Relaxed point defects in AgAl5S8 (F-43m)

Each is one defect in a periodic cell, named by the atoms that it adds and removes. Nearby atoms may have rearranged, and its site needn't be the most stable one. Unless it was free, the lattice is the bulk crystal's, which may come from another functional.

Al in place of one S atom (Ag4Al21S31, charge +3), loosely relaxed in r2SCAN:
56
Lattice="0 10.12 0 -10.12 0 0 0 0 10.12" pbc="T T T"
S -6.208 1.151 1.192
S -8.968 3.911 1.192
S -1.299 1.255 1.315
Al -1.293 3.552 1.341
S -1.219 6.392 1.338
S -8.865 8.82 1.314
Al -6.567 8.827 1.34
S -3.728 8.901 1.335
Al -3.658 1.327 1.371
S -3.627 3.665 1.355
Al -8.793 6.461 1.37
S -6.454 6.493 1.354
Al -7.583 2.535 2.545
Al -2.538 7.581 2.816
Al -1.279 1.335 3.7
S -3.622 1.388 3.687
Al -3.731 3.707 3.711
S -1.37 3.665 3.658
Al -6.412 6.389 3.711
S -8.731 6.497 3.686
S -6.454 8.749 3.657
Al -8.785 8.84 3.699
S -8.921 1.198 3.914
S -6.232 3.888 3.888
S -3.919 6.201 3.949
S -1.129 8.99 3.921
Ag -5.09 0.043 5.023
Ag -10.073 5.027 5.023
S -1.155 1.194 6.284
S -3.853 3.914 6.299
S -6.204 6.266 6.301
Al -3.715 6.405 6.347
S -1.337 6.545 6.346
Al -1.216 8.904 6.293
S -8.926 8.963 6.284
Al -8.749 1.368 6.433
Al -6.377 3.742 6.44
S -3.575 8.782 6.352
S -6.417 1.396 6.511
S -8.722 3.7 6.512
Al -2.564 2.485 7.569
Al -7.634 7.555 7.569
Al -1.158 6.017 8.475
Al -4.092 8.961 8.484
S -8.778 1.337 8.79
S -6.411 3.707 8.802
S -3.476 6.636 8.819
Al -6.436 1.378 8.856
Al -8.738 3.679 8.857
S -3.88 1.124 8.962
S -1.2 3.794 8.956
S -8.997 6.24 8.962
S -6.322 8.917 8.956
Ag -0.329 9.791 9.544
Ag -4.936 5.184 10.095
Al -1.971 8.144 10.105

Al in place of one S atom (Ag4Al21S31, charge +5), relaxed in r2SCAN:
56
Lattice="0 10.12 0 -10.12 0 0 0 0 10.12" pbc="T T T"
Al -1.953 8.171 0.356
S -6.214 1.126 1.183
S -8.991 3.904 1.183
S -1.432 1.305 1.297
Al -1.364 3.64 1.299
S -3.694 3.7 1.314
S -6.419 6.422 1.314
S -8.811 8.688 1.295
Al -6.476 8.752 1.3
Al -3.784 1.369 1.42
Al -8.75 6.336 1.418
S -1.196 6.377 1.508
S -3.745 8.924 1.512
Al -7.587 2.53 2.556
Al -2.569 7.55 2.943
S -1.388 3.669 3.618
S -6.449 8.728 3.619
S -3.635 1.4 3.723
Al -1.283 1.363 3.72
Al -3.764 3.692 3.685
Al -6.428 6.352 3.685
S -8.719 6.483 3.721
Al -8.756 8.834 3.718
S -1.091 9.027 3.823
S -8.936 1.181 3.898
S -6.251 3.866 3.908
S -3.988 6.129 3.89
Ag -5.177 0.086 4.993
Ag -10.034 4.943 4.994
Al -1.235 8.882 6.08
Al -3.763 6.354 6.178
S -1.386 6.521 6.199
S -3.597 8.731 6.194
S -1.156 1.151 6.3
S -3.871 3.912 6.298
S -6.206 6.247 6.299
S -8.967 8.962 6.3
Al -8.765 1.353 6.458
Al -6.393 3.726 6.453
S -6.436 1.378 6.554
S -8.74 3.682 6.554
Al -2.588 2.467 7.546
Al -7.65 7.531 7.546
Al -1.099 5.926 8.286
Al -4.193 9.021 8.28
S -8.761 1.359 8.847
S -6.36 3.76 8.819
S -3.843 1.064 8.95
Al -6.421 1.426 8.886
Al -8.693 3.698 8.885
S -1.238 3.78 8.929
S -9.053 6.276 8.95
S -6.337 8.881 8.93
S -3.139 6.982 8.961
Ag -4.764 5.354 9.929
Ag -0.177 9.943 9.981

Al in place of one S atom (Ag4Al21S31, charge -1), loosely relaxed in r2SCAN:
56
Lattice="0 10.12 0 -10.12 0 0 0 0 10.12" pbc="T T T"
Ag -0.007 10.115 0.1
S -6.273 1.099 1.096
S -9.023 3.845 1.09
S -1.144 6.262 1.184
S -3.855 8.977 1.187
Al -3.789 1.386 1.329
Al -1.349 3.732 1.29
Al -8.735 6.33 1.322
S -6.388 6.451 1.342
Al -6.391 8.773 1.288
S -1.451 1.384 1.412
S -3.675 3.735 1.362
S -8.738 8.669 1.411
Al -7.697 2.427 2.444
Al -2.457 7.661 2.49
S -1.336 3.705 3.647
S -6.411 8.773 3.643
Al -1.368 1.348 3.75
S -3.771 1.548 3.672
Al -3.636 3.965 3.715
S -8.574 6.345 3.663
Al -6.149 6.47 3.693
Al -8.768 8.746 3.749
S -9.029 1.086 3.862
S -3.725 6.39 3.878
S -1.172 8.947 3.874
Al -6.348 3.797 3.977
Ag -5.002 0.032 5.044
Ag -10.083 5.122 5.052
S -1.225 1.163 6.234
S -8.956 8.892 6.233
S -3.786 3.929 6.264
S -6.186 6.33 6.266
Al -8.834 1.284 6.393
Al -6.491 3.611 6.411
Al -1.331 8.788 6.403
S -6.511 1.225 6.516
S -8.885 3.607 6.513
Al -3.725 6.402 6.465
S -1.371 6.46 6.464
S -3.659 8.754 6.467
Al -2.532 2.565 7.577
Al -7.551 7.584 7.574
S -8.794 1.324 8.742
S -6.498 3.616 8.725
S -1.358 8.761 8.746
Al -6.451 1.255 8.802
Al -8.861 3.669 8.798
Al -1.288 6.418 8.803
S -3.627 6.494 8.783
Al -3.701 8.833 8.807
S -3.878 1.202 8.931
S -8.918 6.24 8.927
S -1.228 3.889 8.953
S -6.232 8.894 8.952
Ag -5.068 5.043 10.011

Al in place of one S atom (Ag4Al21S31, charge -3), loosely relaxed in r2SCAN:
56
Lattice="0 10.12 0 -10.12 0 0 0 0 10.12" pbc="T T T"
S -6.235 1.12 1.123
S -8.998 3.884 1.126
S -1.205 6.264 1.165
S -3.855 8.914 1.163
Al -3.71 1.3 1.303
S -3.605 3.625 1.274
Al -1.311 3.707 1.297
Al -8.82 6.41 1.301
S -6.493 6.513 1.269
Al -6.412 8.808 1.297
S -1.364 1.358 1.37
S -8.762 8.756 1.37
Al -7.572 2.546 2.54
Al -2.507 7.613 2.577
S -3.602 1.25 3.624
S -8.865 6.515 3.62
Al -1.302 1.283 3.715
Al -3.745 3.648 3.694
S -1.399 3.634 3.653
Al -6.462 6.373 3.682
S -6.485 8.719 3.653
Al -8.836 8.814 3.716
S -8.992 1.126 3.881
S -3.763 6.359 3.901
S -1.157 8.961 3.901
Al -6.162 3.957 3.952
Ag -0.008 5.05 5.034
Ag -5.071 10.109 5.037
S -1.177 1.165 6.276
S -8.952 8.94 6.277
Al -8.79 1.329 6.395
Al -6.416 3.709 6.38
S -3.733 3.885 6.385
S -6.232 6.384 6.387
Al -3.734 6.385 6.373
Al -1.321 8.795 6.406
S -6.463 1.29 6.508
S -8.833 3.656 6.511
S -1.369 6.459 6.461
S -3.658 8.75 6.461
Al -2.48 2.558 7.629
Al -7.558 7.638 7.629
S -8.735 1.385 8.737
S -6.465 3.655 8.732
S -3.662 6.455 8.735
S -1.386 8.731 8.744
Al -6.394 1.302 8.806
Al -8.819 3.724 8.809
Al -1.332 6.395 8.796
Al -3.722 8.785 8.796
S -3.843 1.157 8.932
S -8.961 6.277 8.93
S -1.152 3.884 8.963
S -6.233 8.97 8.963
Ag -10.11 0.011 10.08
Ag -5.056 5.059 10.112

Al in place of one S atom (Ag4Al21S31, charge +2, atomic moments summing to 0.4 μB), loosely relaxed in r2SCAN:
56
Lattice="0 10.12 0 -10.12 0 0 0 0 10.12" pbc="T T T"
Ag -5.026 5.166 0
S -6.249 1.206 1.214
S -8.976 3.925 1.201
S -3.915 8.976 1.248
S -1.343 1.324 1.295
S -8.84 8.836 1.323
Al -3.706 1.356 1.364
S -3.666 3.705 1.384
Al -1.339 3.663 1.353
S -1.221 6.345 1.401
Al -8.796 6.492 1.409
S -6.468 6.507 1.4
Al -6.482 8.854 1.385
Al -7.599 2.557 2.561
Al -2.611 7.659 2.681
Al -1.313 1.347 3.665
S -3.656 1.417 3.692
Al -3.751 3.75 3.735
S -1.387 3.672 3.674
Al -6.4 6.438 3.744
S -8.73 6.52 3.719
S -6.484 8.793 3.711
Al -8.815 8.866 3.69
S -8.952 1.22 3.915
S -6.255 3.909 3.913
S -3.937 6.283 3.947
S -1.195 9.032 3.884
Ag -10.013 4.968 5.013
Ag -5.017 0.005 5.079
S -1.376 6.548 6.196
S -1.168 1.203 6.277
S -3.864 3.93 6.288
S -6.195 6.279 6.288
Al -1.271 8.918 6.288
S -8.96 8.962 6.281
Al -6.37 3.723 6.443
Al -3.744 6.466 6.427
Al -8.781 1.339 6.455
S -6.448 1.378 6.491
S -3.577 8.834 6.546
S -8.722 3.677 6.558
Al -2.578 2.489 7.567
Al -7.556 7.62 7.559
Al -0.733 5.856 8.169
S -8.807 1.271 8.817
Al -6.438 1.316 8.839
S -6.391 3.637 8.802
S -3.624 6.623 8.801
Al -3.988 8.931 8.81
Al -8.695 3.578 8.913
S -1.168 3.775 8.926
S -8.736 6.193 8.941
S -3.891 1.189 8.978
S -6.311 8.977 8.969
Ag -0.502 9.767 9.601
Al -1.676 7.646 9.656

Al in place of one S atom (Ag4Al21S31, charge +4, atomic moments summing to 0.5 μB), loosely relaxed in r2SCAN:
56
Lattice="0 10.12 0 -10.12 0 0 0 0 10.12" pbc="T T T"
Al -1.979 8.142 0.109
S -6.206 1.143 1.187
S -8.975 3.912 1.187
S -1.362 1.29 1.316
Al -1.326 3.605 1.332
S -3.657 3.683 1.349
S -6.435 6.461 1.349
S -8.827 8.756 1.316
Al -6.512 8.792 1.332
Al -3.716 1.349 1.394
Al -8.77 6.403 1.393
S -1.212 6.378 1.379
S -3.742 8.907 1.381
Al -7.582 2.536 2.55
Al -2.559 7.559 2.842
S -1.377 3.679 3.649
S -6.44 8.741 3.649
S -3.625 1.398 3.704
Al -1.279 1.358 3.705
Al -3.743 3.708 3.713
Al -6.411 6.374 3.713
S -8.721 6.494 3.703
Al -8.761 8.84 3.704
S -1.114 9.005 3.837
S -8.926 1.192 3.904
S -6.239 3.879 3.902
S -3.94 6.178 3.94
Ag -5.119 0.065 5.019
Ag -10.053 5.002 5.019
Al -1.225 8.893 6.121
S -1.154 1.167 6.287
S -3.856 3.922 6.307
S -6.196 6.262 6.307
Al -3.721 6.397 6.301
S -1.343 6.546 6.298
S -3.572 8.775 6.296
S -8.952 8.964 6.287
Al -8.757 1.362 6.443
Al -6.383 3.736 6.44
S -6.426 1.389 6.53
S -8.729 3.692 6.529
Al -2.576 2.47 7.554
Al -7.648 7.542 7.554
Al -1.137 5.949 8.399
Al -4.17 8.982 8.396
S -8.77 1.349 8.809
S -6.388 3.731 8.802
Al -6.432 1.398 8.869
Al -8.72 3.687 8.868
S -1.217 3.77 8.946
S -3.375 6.745 8.853
S -6.348 8.902 8.946
S -3.86 1.088 8.957
S -9.03 6.258 8.957
Ag -0.245 9.873 9.812
Ag -4.88 5.238 10.038

Al in place of one S atom (Ag4Al21S31, charge -2, atomic moments summing to 0.4 μB), loosely relaxed in r2SCAN:
56
Lattice="0 10.12 0 -10.12 0 0 0 0 10.12" pbc="T T T"
Ag -0.001 0 0.006
S -6.248 1.111 1.113
S -9.008 3.87 1.113
S -1.177 6.263 1.177
S -3.855 8.942 1.178
Al -3.739 1.34 1.321
S -3.64 3.677 1.329
Al -1.328 3.719 1.294
Al -8.78 6.381 1.318
S -6.443 6.481 1.321
Al -6.401 8.792 1.292
S -1.397 1.371 1.38
S -8.748 8.723 1.38
Al -7.634 2.485 2.492
Al -2.486 7.631 2.537
S -1.365 3.67 3.649
S -8.729 6.46 3.65
S -6.448 8.75 3.647
Al -1.331 1.31 3.725
S -3.659 1.392 3.653
Al -3.693 3.81 3.71
Al -6.309 6.421 3.701
Al -8.808 8.787 3.724
S -9.013 1.105 3.871
S -3.758 6.36 3.886
S -1.169 8.95 3.885
Al -6.248 3.874 3.961
Ag -5.036 0.016 5.037
Ag -10.1 5.084 5.04
S -1.197 1.159 6.258
S -3.761 3.898 6.315
S -6.221 6.356 6.316
S -8.959 8.92 6.257
Al -8.812 1.305 6.401
Al -6.457 3.659 6.395
Al -3.732 6.39 6.411
Al -1.33 8.788 6.403
S -6.486 1.257 6.517
S -8.86 3.632 6.516
S -1.373 6.455 6.457
S -3.664 8.748 6.458
Al -2.503 2.559 7.598
Al -7.559 7.614 7.597
S -8.756 1.363 8.744
S -6.476 3.642 8.729
S -1.381 8.738 8.744
Al -6.414 1.284 8.808
Al -8.835 3.705 8.808
Al -1.316 6.399 8.795
S -3.651 6.468 8.753
Al -3.719 8.804 8.797
S -3.857 1.181 8.933
S -8.939 6.261 8.932
S -1.193 3.888 8.957
S -6.23 8.927 8.956
Ag -5.06 5.056 10.082

Al in place of one Ag atom (Ag3Al21S32, charge +2), loosely relaxed in r2SCAN:
56
Lattice="0 10.12 0 -10.12 0 0 0 0 10.12" pbc="T T T"
S -6.242 1.177 1.178
S -8.937 3.872 1.177
S -1.178 6.24 1.176
S -3.874 8.935 1.176
Al -3.75 1.299 1.294
S -1.289 1.289 1.288
S -3.635 3.631 1.349
Al -1.301 3.748 1.299
Al -8.814 6.364 1.295
S -6.482 6.478 1.35
S -8.824 8.824 1.289
Al -6.364 8.811 1.301
Al -7.569 2.546 2.543
Al -2.546 7.568 2.543
S -3.623 1.353 3.622
S -1.351 3.63 3.633
S -8.761 6.49 3.623
S -6.483 8.763 3.634
Al -1.296 1.298 3.75
Al -3.707 3.708 3.705
Al -6.406 6.406 3.706
Al -8.815 8.818 3.75
S -8.935 1.178 3.873
S -6.235 3.878 3.878
S -3.879 6.234 3.877
S -1.179 8.934 3.872
Ag -5.043 0.018 5.042
Ag -10.097 5.07 5.042
S -1.18 1.178 6.24
S -3.879 3.877 6.235
S -6.236 6.233 6.234
S -8.935 8.934 6.241
Al -8.817 1.296 6.364
Al -6.409 3.704 6.407
Al -3.707 6.405 6.404
Al -1.301 8.812 6.364
S -6.484 1.346 6.482
S -8.768 3.628 6.481
S -1.351 6.478 6.481
S -3.635 8.762 6.479
Al -2.546 2.545 7.568
Al -7.568 7.567 7.567
S -8.82 1.294 8.817
Al -6.367 1.297 8.815
S -6.485 3.629 8.766
Al -8.818 3.748 8.814
Al -1.296 6.367 8.814
S -3.624 6.489 8.759
Al -3.752 8.816 8.811
S -1.289 8.825 8.823
S -3.876 1.178 8.935
S -1.179 3.873 8.934
S -8.936 6.238 8.934
S -6.241 8.934 8.934
Al -10.112 0.001 10.111
Ag -5.045 5.068 10.094

One Ag vacancy (Ag7Al40S64, charge -1), relaxed in r2SCAN:
111
Lattice="-10.12 0 10.12 0 10.12 10.12 -10.12 10.12 0" pbc="T T T"
Ag -5.062 5.044 0.016
S -1.288 1.279 1.289
S -8.844 8.834 1.282
S -3.656 3.649 1.377
S -6.47 6.463 1.37
Al -8.815 8.804 3.623
Al -11.443 11.432 3.629
S -3.663 1.369 3.662
Al -3.722 3.714 3.722
S -1.377 3.651 3.656
Al -6.411 6.403 3.718
S -8.757 6.464 3.658
S -6.477 8.749 3.653
S -6.25 3.874 3.883
S -3.882 6.243 3.882
S -11.31 8.934 3.88
S -8.941 11.302 3.879
Ag -10.104 5.039 5.067
Ag -5.061 10.088 5.064
Ag -10.133 15.165 5.065
S -3.882 3.874 6.249
S -6.249 6.241 6.248
S -8.942 8.937 6.238
S -11.305 11.299 6.239
Al -6.411 3.71 6.41
S -11.503 6.442 6.449
Al -3.718 6.403 6.41
Al -11.443 8.795 6.401
Al -8.8 11.438 6.402
S -6.447 11.498 6.448
S -6.471 1.363 6.471
S -8.755 3.643 6.48
S -1.371 6.463 6.47
S -13.793 8.732 6.455
S -3.653 8.747 6.477
S -8.738 13.788 6.454
Al -7.607 7.599 7.607
Al -12.643 12.635 7.606
S -13.798 6.444 8.741
S -11.507 8.735 8.738
S -8.743 11.5 8.741
S -6.453 13.789 8.738
S -8.841 1.272 8.843
Al -8.817 3.608 8.819
S -6.478 3.645 8.755
Al -11.445 6.397 8.801
S -3.66 6.463 8.755
Al -13.844 8.795 8.804
Al -3.624 8.803 8.815
S -1.282 8.833 8.844
Al -16.628 11.424 8.813
Al -6.403 11.439 8.8
Al -8.803 13.839 8.803
Al -11.439 16.614 8.81
S -11.311 3.874 8.94
S -8.943 6.229 8.943
S -16.365 8.93 8.939
S -6.239 8.937 8.943
S -14.012 11.299 8.943
S -3.879 11.302 8.941
S -11.305 14.003 8.943
S -8.94 16.361 8.94
Ag -10.121 10.106 10.124
Ag -15.183 15.16 10.109
S -8.94 3.875 11.31
S -11.306 6.233 11.306
S -14.01 8.936 11.306
S -3.88 8.933 11.309
S -16.367 11.302 11.309
S -6.24 11.3 11.305
S -8.943 14.003 11.304
S -11.309 16.361 11.308
Al -11.439 3.622 11.439
Al -8.802 6.397 11.444
Al -16.622 8.803 11.435
Al -6.401 8.795 11.443
Al -13.843 11.438 11.446
Al -3.629 11.431 11.442
Al -11.444 13.839 11.445
Al -8.811 16.615 11.438
S -6.449 6.443 11.503
S -8.738 8.734 11.509
S -11.503 11.499 11.504
S -13.794 13.787 11.51
Al -12.642 7.6 12.642
Al -7.607 12.635 12.643
Al -17.717 12.643 12.651
Al -12.651 17.71 12.651
S -8.742 6.444 13.797
S -6.454 8.733 13.793
Al -8.804 8.796 13.845
Al -11.446 11.438 13.843
S -13.799 11.5 13.799
Al -13.848 13.841 13.849
S -11.509 13.789 13.795
Al -16.52 16.513 13.846
S -11.306 8.936 14.01
S -8.943 11.299 14.013
S -16.369 13.993 13.999
S -13.999 16.363 13.999
Ag -15.183 20.234 15.186
S -8.938 8.93 16.365
S -11.31 11.302 16.367
S -13.998 13.993 16.368
S -16.368 16.363 16.368
Al -16.518 13.841 16.518
Al -13.846 16.513 16.52
Al -11.436 8.802 16.622
Al -8.813 11.423 16.63
Al -12.651 12.643 17.717
Al -17.716 17.708 17.717
